Relaxed surfaces of ScSb (Fm-3m)

Miller indices refer to the conventional cell with roughly a = 5.9 Å. A slab's termination, or an adsorbate's site, needn't be the most stable one. Unless it was free, the lattice is the bulk crystal's, which may come from another functional.

A (310) slab (30 Sb and 30 Sc atoms), relaxed in r2SCAN:
60
Lattice="5.8824 0 0 0 18.6019 0 0 0 28.8515" pbc="T T F"
Sb 2.941 0.142 7.301
Sc 0 0.314 7.67
Sb 0 12.157 8.184
Sb 0 2.986 8.329
Sc 2.941 2.787 8.543
Sc 2.941 12.338 8.54
Sb 2.941 14.993 9.224
Sb 2.941 5.605 9.251
Sc 0 14.769 9.43
Sc 0 5.586 9.527
Sb 0 8.376 10.103
Sc 2.941 17.744 10.1
Sb 0 17.649 10.213
Sc 2.941 8.221 10.392
Sc 0 11.144 10.988
Sb 2.941 11.114 11.088
Sc 0 1.874 11.176
Sb 2.941 1.871 11.236
Sc 2.941 4.648 12.137
Sb 0 13.934 12.127
Sc 2.941 13.964 12.064
Sb 0 4.628 12.199
Sc 0 7.483 12.962
Sb 2.941 16.753 12.979
Sb 2.941 7.425 13.11
Sc 0 16.728 13.059
Sb 0 10.255 13.888
Sc 2.941 10.259 13.9
Sb 0 0.922 13.978
Sc 2.941 0.923 13.974
Sc 0 13.028 14.878
Sb 2.941 13.029 14.873
Sc 0 3.692 14.952
Sb 2.941 3.696 14.963
Sb 0 6.526 15.742
Sc 2.941 15.826 15.793
Sc 2.941 6.469 15.89
Sb 0 15.8 15.872
Sb 2.941 0.017 16.725
Sc 0 9.304 16.714
Sb 2.941 9.324 16.652
Sc 0 18.589 16.788
Sb 0 12.08 17.615
Sc 2.941 12.078 17.676
Sb 0 2.838 17.763
Sc 2.941 2.808 17.863
Sc 0 5.73 18.46
Sb 2.941 14.904 18.638
Sb 2.941 5.576 18.749
Sc 0 14.81 18.752
Sc 2.941 8.366 19.325
Sc 2.941 17.784 19.421
Sb 0 8.346 19.601
Sb 0 17.561 19.627
Sc 0 1.614 20.311
Sc 0 11.165 20.308
Sb 2.941 10.965 20.522
Sb 2.941 1.795 20.667
Sc 2.941 13.638 21.181
Sb 0 13.81 21.55

A (110) slab (14 Sb and 14 Sc atoms), relaxed in r2SCAN:
28
Lattice="5.8824 0 0 0 8.319 0 0 0 29.4583" pbc="T T F"
Sb 2.941 0.005 7.364
Sc 0 0.009 7.769
Sb 0 2.164 9.504
Sb 0 6.154 9.483
Sc 2.941 1.886 9.59
Sc 2.941 6.438 9.587
Sb 2.941 4.16 11.499
Sc 0 4.175 11.579
Sc 0 8.302 11.598
Sb 2.941 0.002 11.717
Sb 0 2.076 13.667
Sc 2.941 2.132 13.709
Sb 0 6.242 13.704
Sc 2.941 6.187 13.697
Sc 0 4.107 15.749
Sc 0 0.052 15.761
Sb 2.941 4.163 15.791
Sb 2.941 8.316 15.754
Sb 0 6.237 17.742
Sc 2.941 2.065 17.879
Sc 2.941 6.256 17.861
Sb 0 2.08 17.959
Sc 0 4.353 19.868
Sc 0 8.12 19.871
Sb 2.941 0.085 19.975
Sb 2.941 4.076 19.955
Sc 2.941 6.231 21.689
Sb 0 6.235 22.094

A (310) slab (15 Sb and 15 Sc atoms), relaxed in r2SCAN:
30
Lattice="5.8824 0 0 0 9.301 0 0 0 27.9214" pbc="T T F"
Sb 2.941 0.105 7.274
Sc 0 0.279 7.614
Sb 0 2.943 8.303
Sc 2.941 2.753 8.532
Sb 2.941 5.564 9.224
Sc 0 5.514 9.493
Sc 2.941 8.356 10.068
Sb 0 8.364 10.176
Sb 2.941 1.833 11.214
Sc 0 1.868 11.159
Sc 2.941 4.652 12.105
Sb 0 4.632 12.176
Sc 0 7.464 12.988
Sb 2.941 7.454 12.979
Sb 0 0.93 13.961
Sc 2.941 0.93 13.961
Sc 0 3.697 14.934
Sb 2.941 3.708 14.942
Sb 0 6.529 15.745
Sc 2.941 6.509 15.816
Sb 2.941 0.027 16.708
Sc 0 9.293 16.763
Sb 0 2.797 17.745
Sc 2.941 2.806 17.853
Sc 0 5.647 18.428
Sb 2.941 5.597 18.698
Sc 2.941 8.408 19.39
Sb 0 8.218 19.618
Sc 0 1.582 20.307
Sb 2.941 1.756 20.647
